Relaxed structures from a DFT study of the gas-phase oxidative addition MoCp2 + SiH2Cl2 → MoH(SiHCl2)Cp2

They can include metastable forms and fragments. Learned potentials proposed many of the starting structures.

A free molecule (10 C, 2 Cl, 12 H, 1 Mo and 1 Si atoms, singlet), relaxed in ωB97X-D3(BJ):
26
pbc="F F F"
Mo 0.199 -0.053 0.095
C -1.567 0.073 1.585
H -2.574 -0.305 1.426
C -1.116 1.383 1.277
H -1.713 2.164 0.81
C 0.238 1.484 1.727
H 0.858 2.376 1.669
C 0.634 0.231 2.301
H 1.588 -0.002 2.768
C -0.491 -0.634 2.204
H -0.537 -1.669 2.537
C 0.488 1.307 -1.722
H -0.181 2.135 -1.95
C 1.655 1.345 -0.896
H 2.044 2.228 -0.393
C 2.247 0.041 -0.862
H 3.17 -0.247 -0.365
C 1.432 -0.794 -1.682
H 1.598 -1.852 -1.879
C 0.36 -0.015 -2.217
H -0.397 -0.354 -2.922
Cl -2.442 -2.873 0.491
Si -1.564 -1.482 -0.804
H -1.191 -2.367 -1.937
Cl -3.208 -0.422 -1.563
H 0.471 -1.701 0.301

The reactants' complex (10 C, 2 Cl, 12 H, 1 Mo and 1 Si atoms, triplet), relaxed in ωB97X-D3(BJ):
26
pbc="F F F"
Mo -0.276 0.238 0.686
C 1.275 1.895 0.087
H 2.284 1.676 -0.265
C 0.121 2.032 -0.728
H 0.091 1.954 -1.814
C -1 2.291 0.124
H -2.018 2.498 -0.204
C -0.522 2.31 1.482
H -1.11 2.544 2.368
C 0.891 2.06 1.447
H 1.558 2.024 2.307
C -1.961 -1.255 0.682
H -2.98 -1.007 0.39
C -1.407 -1.156 2.007
H -1.935 -0.834 2.903
C -0.06 -1.653 1.95
H 0.63 -1.738 2.789
C 0.203 -2.059 0.61
H 1.142 -2.469 0.239
C -0.958 -1.815 -0.169
H -1.066 -2.022 -1.233
Cl 1.444 -3.031 -2.787
Si 1.538 -1.017 -3.108
H 2.511 -0.766 -4.187
H 1.891 -0.352 -1.845
Cl -0.286 -0.347 -3.731
